Relaxed structures from a DFT study of an adlayer of NO on Al-terminated RuAl(100)

They can include metastable forms and reference structures, such as a clean host or a free molecule. Learned potentials proposed many of the starting structures, and made any amorphous part.

A slab (Al48N13O13Ru36), relaxed in rev-vdW-DF2 with the first 48 atoms held:
110
Lattice="10.7907 0 0 -4.1503 9.9606 0 0 0 25" pbc="T T F"
Al 0 0 6
Al 4.15 0.83 6
Al 8.3 1.66 6
Al 1.66 2.49 6
Al 5.81 3.32 6
Al -0.83 4.15 6
Al 3.32 4.98 6
Al 7.471 5.81 6
Al 0.83 6.64 6
Al 4.98 7.471 6
Al -1.66 8.3 6
Al 2.49 9.131 6
Ru 2.075 0.415 7.496
Ru 6.225 1.245 7.496
Ru -0.415 2.075 7.496
Ru 3.735 2.905 7.496
Ru 7.886 3.735 7.496
Ru 1.245 4.565 7.496
Ru 5.395 5.395 7.496
Ru -1.245 6.225 7.496
Ru 2.905 7.056 7.496
Ru 7.055 7.886 7.496
Ru 0.415 8.716 7.496
Ru 4.565 9.546 7.496
Al 0 0 8.993
Al 4.15 0.83 8.993
Al 8.3 1.66 8.993
Al 1.66 2.49 8.993
Al 5.81 3.32 8.993
Al -0.83 4.15 8.993
Al 3.32 4.98 8.993
Al 7.471 5.81 8.993
Al 0.83 6.64 8.993
Al 4.98 7.471 8.993
Al -1.66 8.3 8.993
Al 2.49 9.131 8.993
Ru 2.075 0.415 10.489
Ru 6.225 1.245 10.489
Ru -0.415 2.075 10.489
Ru 3.735 2.905 10.489
Ru 7.886 3.735 10.489
Ru 1.245 4.565 10.489
Ru 5.395 5.395 10.489
Ru -1.245 6.225 10.489
Ru 2.905 7.056 10.489
Ru 7.055 7.886 10.489
Ru 0.415 8.716 10.489
Ru 4.565 9.546 10.489
Al 4.138 0.774 11.944
Al 7.456 5.804 11.921
Al 0.006 0.029 11.995
Al 8.314 1.741 12.001
Al 1.708 2.538 12.015
Al 5.856 3.362 11.952
Al -0.842 4.17 11.961
Al 3.3 4.928 12.024
Al 0.754 6.642 12.017
Al 4.955 7.456 11.998
Al -1.623 8.276 11.968
Al 2.442 9.094 11.977
Ru 2.102 0.409 13.431
Ru 7.101 7.873 13.404
Ru 4.507 9.59 13.435
Ru 6.164 1.288 13.471
Ru -0.374 2.143 13.458
Ru 7.844 3.822 13.54
Ru 5.42 5.387 13.451
Ru 2.856 7.011 13.459
Ru 0.399 8.741 13.523
Ru 3.904 2.79 13.566
Ru 1.146 4.635 13.568
Ru -1.419 6.126 13.583
N 7.365 0.485 14.899
Al 0.008 0.061 15.048
Al 4.942 7.47 15.042
Al 8.637 1.735 15.239
Al 1.856 2.506 15.218
Al 3.38 4.832 15.181
Al 2.525 8.802 15.259
N 1.853 0.086 15.444
N 6.592 8.213 15.409
N -0.04 2.367 15.53
N 7.385 3.864 15.517
N 5.602 5.754 15.481
N 2.799 6.645 15.536
Al -1.596 8.247 15.481
N 0.13 9.104 15.524
Al 4.164 1.018 15.635
Al 5.604 3.235 15.611
N 0.95 4.807 15.612
N -1.491 5.677 15.57
Al 7.428 5.753 15.966
Al -0.73 4.021 16.175
O 2.461 1.147 16.343
O 10.067 1.159 16.304
O 2.101 4.029 16.296
O 4.834 4.762 16.343
Al 1.055 6.613 16.305
O -0.765 6.782 16.343
O 7.607 7.584 16.296
O 3.658 7.737 16.307
O 8.376 3.136 16.373
O 1.166 8.495 16.448
O 5.281 1.879 16.62
N 7.497 5.465 17.968
N -0.548 4.213 18.101
N 1.415 6.156 18.235
O 8.37 5.125 18.681
O 0.28 4.655 18.853
O 2.27 6.426 18.988

A slab (Al48N13O13Ru36), relaxed in rev-vdW-DF2 with the first 48 atoms held:
110
Lattice="10.7907 0 0 -4.1503 9.9606 0 0 0 25" pbc="T T F"
Al 0 0 6
Al 4.15 0.83 6
Al 8.3 1.66 6
Al 1.66 2.49 6
Al 5.81 3.32 6
Al -0.83 4.15 6
Al 3.32 4.98 6
Al 7.471 5.81 6
Al 0.83 6.64 6
Al 4.98 7.471 6
Al -1.66 8.3 6
Al 2.49 9.131 6
Ru 2.075 0.415 7.496
Ru 6.225 1.245 7.496
Ru -0.415 2.075 7.496
Ru 3.735 2.905 7.496
Ru 7.886 3.735 7.496
Ru 1.245 4.565 7.496
Ru 5.395 5.395 7.496
Ru -1.245 6.225 7.496
Ru 2.905 7.056 7.496
Ru 7.055 7.886 7.496
Ru 0.415 8.716 7.496
Ru 4.565 9.546 7.496
Al 0 0 8.993
Al 4.15 0.83 8.993
Al 8.3 1.66 8.993
Al 1.66 2.49 8.993
Al 5.81 3.32 8.993
Al -0.83 4.15 8.993
Al 3.32 4.98 8.993
Al 7.471 5.81 8.993
Al 0.83 6.64 8.993
Al 4.98 7.471 8.993
Al -1.66 8.3 8.993
Al 2.49 9.131 8.993
Ru 2.075 0.415 10.489
Ru 6.225 1.245 10.489
Ru -0.415 2.075 10.489
Ru 3.735 2.905 10.489
Ru 7.886 3.735 10.489
Ru 1.245 4.565 10.489
Ru 5.395 5.395 10.489
Ru -1.245 6.225 10.489
Ru 2.905 7.056 10.489
Ru 7.055 7.886 10.489
Ru 0.415 8.716 10.489
Ru 4.565 9.546 10.489
Al -0.855 4.143 11.934
Al 4.171 0.822 12.013
Al 8.314 1.639 11.977
Al 1.686 2.51 12.001
Al 5.799 3.341 11.98
Al 3.318 4.983 12.018
Al 7.473 5.787 11.96
Al 0.796 6.654 11.962
Al 4.98 7.478 12.007
Al -1.642 8.268 11.99
Al 2.505 9.149 12.004
Al -4.139 9.95 12.006
Ru -0.385 2.127 13.44
Ru 2.099 0.387 13.459
Ru 6.253 1.302 13.517
Ru 7.903 3.652 13.485
Ru 1.128 4.64 13.459
Ru 5.443 5.429 13.485
Ru -1.34 6.114 13.515
Ru 2.858 7.049 13.467
Ru 7.118 7.834 13.506
Ru 0.453 8.665 13.503
Ru 3.763 2.911 13.58
Ru 4.592 9.56 13.566
Al 8.406 1.531 15.236
Al 1.765 2.602 15.21
Al 3.306 4.924 15.206
Al 2.675 9.137 15.23
Al 10.656 0.023 15.284
Al 4.983 7.679 15.288
Al 4.072 1.08 15.403
Al 5.608 3.4 15.385
N 0.868 4.905 15.442
Al -1.586 8.489 15.432
N 1.737 0.239 15.497
N -0.123 2.412 15.475
N 8.268 3.407 15.467
N -1.611 5.81 15.493
N 5.505 5.857 15.517
N 2.745 6.737 15.516
N 7.409 7.727 15.54
N 0.921 8.524 15.516
N 6.6 1.038 15.587
Al -0.812 4.122 15.902
Al 7.333 5.853 15.954
Al 0.912 6.711 16.08
O 7.169 3.996 16.241
O -0.943 6.933 16.215
O -0.078 9.361 16.206
O 2.422 1.306 16.335
O 9.944 1.355 16.347
O 1.976 4.144 16.256
O 4.747 4.807 16.348
O 6.327 8.464 16.343
O 5.497 1.802 16.38
O 3.478 7.812 16.351
N -0.375 4.493 17.845
N 0.712 5.912 17.955
N 7.553 6.096 17.986
O -2.224 5.907 18.547
O -0.329 3.894 18.872
O 1.152 5.978 19.049

A slab (Al48N13O13Ru36), relaxed in rev-vdW-DF2 with the first 48 atoms held:
110
Lattice="10.7907 0 0 -4.1503 9.9606 0 0 0 25" pbc="T T F"
Al 0 0 6
Al 4.15 0.83 6
Al 8.3 1.66 6
Al 1.66 2.49 6
Al 5.81 3.32 6
Al -0.83 4.15 6
Al 3.32 4.98 6
Al 7.471 5.81 6
Al 0.83 6.64 6
Al 4.98 7.471 6
Al -1.66 8.3 6
Al 2.49 9.131 6
Ru 2.075 0.415 7.496
Ru 6.225 1.245 7.496
Ru -0.415 2.075 7.496
Ru 3.735 2.905 7.496
Ru 7.886 3.735 7.496
Ru 1.245 4.565 7.496
Ru 5.395 5.395 7.496
Ru -1.245 6.225 7.496
Ru 2.905 7.056 7.496
Ru 7.055 7.886 7.496
Ru 0.415 8.716 7.496
Ru 4.565 9.546 7.496
Al 0 0 8.993
Al 4.15 0.83 8.993
Al 8.3 1.66 8.993
Al 1.66 2.49 8.993
Al 5.81 3.32 8.993
Al -0.83 4.15 8.993
Al 3.32 4.98 8.993
Al 7.471 5.81 8.993
Al 0.83 6.64 8.993
Al 4.98 7.471 8.993
Al -1.66 8.3 8.993
Al 2.49 9.131 8.993
Ru 2.075 0.415 10.489
Ru 6.225 1.245 10.489
Ru -0.415 2.075 10.489
Ru 3.735 2.905 10.489
Ru 7.886 3.735 10.489
Ru 1.245 4.565 10.489
Ru 5.395 5.395 10.489
Ru -1.245 6.225 10.489
Ru 2.905 7.056 10.489
Ru 7.055 7.886 10.489
Ru 0.415 8.716 10.489
Ru 4.565 9.546 10.489
Al 8.36 1.614 11.929
Al 5.75 3.371 11.944
Al 4.183 0.825 12.028
Al 1.687 2.515 12.006
Al -0.858 4.151 11.954
Al 3.307 4.977 12.024
Al 7.482 5.777 11.982
Al 0.798 6.635 11.953
Al 4.988 7.481 12.005
Al -1.661 8.272 11.971
Al 2.497 9.158 12.009
Al -4.13 9.95 12.007
Ru -0.377 2.126 13.446
Ru 2.105 0.387 13.468
Ru 6.33 1.397 13.504
Ru 7.843 3.544 13.473
Ru 1.12 4.641 13.495
Ru 5.435 5.438 13.484
Ru -1.316 6.154 13.538
Ru 2.856 7.06 13.45
Ru 7.123 7.833 13.512
Ru 0.409 8.632 13.477
Ru 3.76 2.904 13.598
Ru 4.594 9.568 13.56
Al 8.43 1.519 15.248
Al 1.763 2.613 15.235
Al 3.306 4.919 15.21
Al 2.686 9.148 15.196
Al 10.668 0.023 15.278
Al 4.994 7.683 15.276
Al 4.05 1.097 15.414
Al 5.586 3.416 15.394
N 8.254 3.407 15.435
N 1.747 0.232 15.507
N -0.123 2.413 15.485
N 0.865 4.902 15.518
N -1.61 5.832 15.498
N 5.512 5.861 15.516
N 2.771 6.743 15.482
Al -1.576 8.475 15.479
N 0.925 8.554 15.465
N 6.594 1.053 15.552
N 7.416 7.727 15.554
Al -0.834 4.123 15.88
Al 7.331 5.862 15.998
Al 0.92 6.743 15.986
O 7.167 3.993 16.214
O -0.057 9.376 16.201
O 1.978 4.156 16.29
O -0.915 6.926 16.301
O 3.481 7.822 16.328
O 6.328 8.47 16.34
O 2.412 1.306 16.357
O 9.951 1.345 16.36
O 5.506 1.801 16.367
O 4.743 4.821 16.362
N -0.827 4.354 17.873
N 7.494 6.087 17.994
N 1.234 6.396 17.973
O 0.058 4.734 18.58
O 8.398 5.617 18.595
O 1.942 6.768 18.821

A slab (Al48N13O13Ru36), relaxed in rev-vdW-DF2 with the first 48 atoms held:
110
Lattice="10.7907 0 0 -4.1503 9.9606 0 0 0 25" pbc="T T F"
Al 0 0 6
Al 4.15 0.83 6
Al 8.3 1.66 6
Al 1.66 2.49 6
Al 5.81 3.32 6
Al -0.83 4.15 6
Al 3.32 4.98 6
Al 7.471 5.81 6
Al 0.83 6.64 6
Al 4.98 7.471 6
Al -1.66 8.3 6
Al 2.49 9.131 6
Ru 2.075 0.415 7.496
Ru 6.225 1.245 7.496
Ru -0.415 2.075 7.496
Ru 3.735 2.905 7.496
Ru 7.886 3.735 7.496
Ru 1.245 4.565 7.496
Ru 5.395 5.395 7.496
Ru -1.245 6.225 7.496
Ru 2.905 7.056 7.496
Ru 7.055 7.886 7.496
Ru 0.415 8.716 7.496
Ru 4.565 9.546 7.496
Al 0 0 8.993
Al 4.15 0.83 8.993
Al 8.3 1.66 8.993
Al 1.66 2.49 8.993
Al 5.81 3.32 8.993
Al -0.83 4.15 8.993
Al 3.32 4.98 8.993
Al 7.471 5.81 8.993
Al 0.83 6.64 8.993
Al 4.98 7.471 8.993
Al -1.66 8.3 8.993
Al 2.49 9.131 8.993
Ru 2.075 0.415 10.489
Ru 6.225 1.245 10.489
Ru -0.415 2.075 10.489
Ru 3.735 2.905 10.489
Ru 7.886 3.735 10.489
Ru 1.245 4.565 10.489
Ru 5.395 5.395 10.489
Ru -1.245 6.225 10.489
Ru 2.905 7.056 10.489
Ru 7.055 7.886 10.489
Ru 0.415 8.716 10.489
Ru 4.565 9.546 10.489
Al 4.21 0.903 11.931
Al 7.442 5.797 11.909
Al -1.674 8.231 11.89
Al 0.041 0.02 12.015
Al 8.298 1.707 12.012
Al 1.687 2.489 12.017
Al 5.824 3.305 12.008
Al -0.844 4.163 11.96
Al 3.309 4.948 12.015
Al 0.763 6.631 12.025
Al 4.976 7.471 11.996
Al 2.481 9.124 12.006
Ru 2.881 7.012 13.437
Ru 7.123 7.847 13.447
Ru 2.269 0.258 13.464
Ru 6.247 1.21 13.499
Ru -0.394 2.137 13.473
Ru 7.847 3.845 13.509
Ru 1.16 4.594 13.528
Ru 5.439 5.408 13.454
Ru 0.269 8.794 13.508
Ru 4.575 9.581 13.479
Ru 3.754 2.881 13.589
Ru -1.436 6.156 13.569
Al -0.024 0.076 15.079
Al 4.926 7.503 15.107
Al 3.405 4.83 15.247
Al 2.755 9.108 15.2
Al 8.49 1.569 15.285
Al 1.847 2.561 15.267
Al 5.625 3.266 15.328
Al 4.16 1.012 15.416
N 1.01 8.438 15.416
N 1.847 0.14 15.463
N -0.043 2.351 15.53
N 7.405 3.889 15.473
N -1.51 5.699 15.545
N 5.596 5.764 15.508
N 2.864 6.655 15.478
N 6.603 8.222 15.451
N 6.696 0.993 15.558
N 0.941 4.794 15.553
Al -1.589 8.317 15.629
Al 7.422 5.766 15.979
Al 1.027 6.645 15.982
Al -0.751 4.016 16.092
O 0.017 9.24 16.159
O 2.515 1.204 16.33
O 10.057 1.2 16.335
O 8.384 3.137 16.282
O 2.083 4.08 16.337
O 4.886 4.686 16.348
O -0.782 6.782 16.33
O 3.571 7.79 16.319
O 5.566 1.744 16.412
O 7.621 7.6 16.357
N -0.506 4.264 18.029
N 7.476 5.424 17.963
N 1.341 6.452 17.988
O 0.308 4.825 18.703
O 8.354 5.056 18.662
O 2.05 6.884 18.808

A slab (Al48N13O13Ru36, net moment 0.2 μB), relaxed in rev-vdW-DF2 with the first 48 atoms held:
110
Lattice="10.7907 0 0 -4.1503 9.9606 0 0 0 25" pbc="T T F"
Al 0 0 6
Al 4.15 0.83 6
Al 8.3 1.66 6
Al 1.66 2.49 6
Al 5.81 3.32 6
Al -0.83 4.15 6
Al 3.32 4.98 6
Al 7.471 5.81 6
Al 0.83 6.64 6
Al 4.98 7.471 6
Al -1.66 8.3 6
Al 2.49 9.131 6
Ru 2.075 0.415 7.496
Ru 6.225 1.245 7.496
Ru -0.415 2.075 7.496
Ru 3.735 2.905 7.496
Ru 7.886 3.735 7.496
Ru 1.245 4.565 7.496
Ru 5.395 5.395 7.496
Ru -1.245 6.225 7.496
Ru 2.905 7.056 7.496
Ru 7.055 7.886 7.496
Ru 0.415 8.716 7.496
Ru 4.565 9.546 7.496
Al 0 0 8.993
Al 4.15 0.83 8.993
Al 8.3 1.66 8.993
Al 1.66 2.49 8.993
Al 5.81 3.32 8.993
Al -0.83 4.15 8.993
Al 3.32 4.98 8.993
Al 7.471 5.81 8.993
Al 0.83 6.64 8.993
Al 4.98 7.471 8.993
Al -1.66 8.3 8.993
Al 2.49 9.131 8.993
Ru 2.075 0.415 10.489
Ru 6.225 1.245 10.489
Ru -0.415 2.075 10.489
Ru 3.735 2.905 10.489
Ru 7.886 3.735 10.489
Ru 1.245 4.565 10.489
Ru 5.395 5.395 10.489
Ru -1.245 6.225 10.489
Ru 2.905 7.056 10.489
Ru 7.055 7.886 10.489
Ru 0.415 8.716 10.489
Ru 4.565 9.546 10.489
Al 8.371 1.602 11.929
Al -0.857 4.101 11.93
Al 0.847 6.66 11.92
Al 4.174 0.828 12.038
Al 1.672 2.523 12.005
Al 5.727 3.385 11.952
Al 3.312 4.983 12.026
Al 7.458 5.784 11.993
Al 4.989 7.48 12.006
Al -1.664 8.28 11.991
Al 2.503 9.151 12.012
Al -4.139 9.945 12.012
Ru -1.234 6.099 13.428
Ru 2.079 0.405 13.472
Ru 6.339 1.403 13.496
Ru -0.381 2.122 13.472
Ru 7.815 3.525 13.459
Ru 1.099 4.674 13.482
Ru 5.43 5.462 13.527
Ru 2.872 7.049 13.474
Ru 7.11 7.846 13.538
Ru 0.429 8.634 13.469
Ru 3.729 2.917 13.603
Ru 4.588 9.561 13.578
Al 8.413 1.526 15.248
Al 1.709 2.63 15.249
Al 3.276 4.924 15.235
Al 2.678 9.151 15.218
Al 10.625 0.026 15.319
N -1.67 5.836 15.297
Al 4.983 7.666 15.315
Al 4.006 1.111 15.412
Al 5.546 3.42 15.391
N 8.216 3.413 15.42
Al -1.64 8.52 15.448
N 1.698 0.263 15.518
N 6.573 1.061 15.541
N -0.176 2.443 15.531
N 0.809 4.894 15.54
N 2.736 6.744 15.52
N 0.912 8.576 15.471
N 5.533 5.858 15.595
N 7.384 7.702 15.605
Al -0.9 4.155 15.934
Al 0.874 6.746 15.913
Al 7.368 5.838 16.12
O -0.95 6.947 16.096
O 7.124 3.967 16.203
O -0.102 9.381 16.175
O 5.481 1.791 16.348
O 1.929 4.168 16.301
O 2.376 1.328 16.366
O 9.909 1.36 16.388
O 4.72 4.816 16.383
O 3.456 7.82 16.355
O 6.304 8.468 16.377
N -1.26 4.877 17.747
N -2.348 5.704 17.89
N 0.907 6.328 18.036
O -0.264 5.097 18.595
O -2.389 6.508 18.814
O 1.662 6.526 18.889
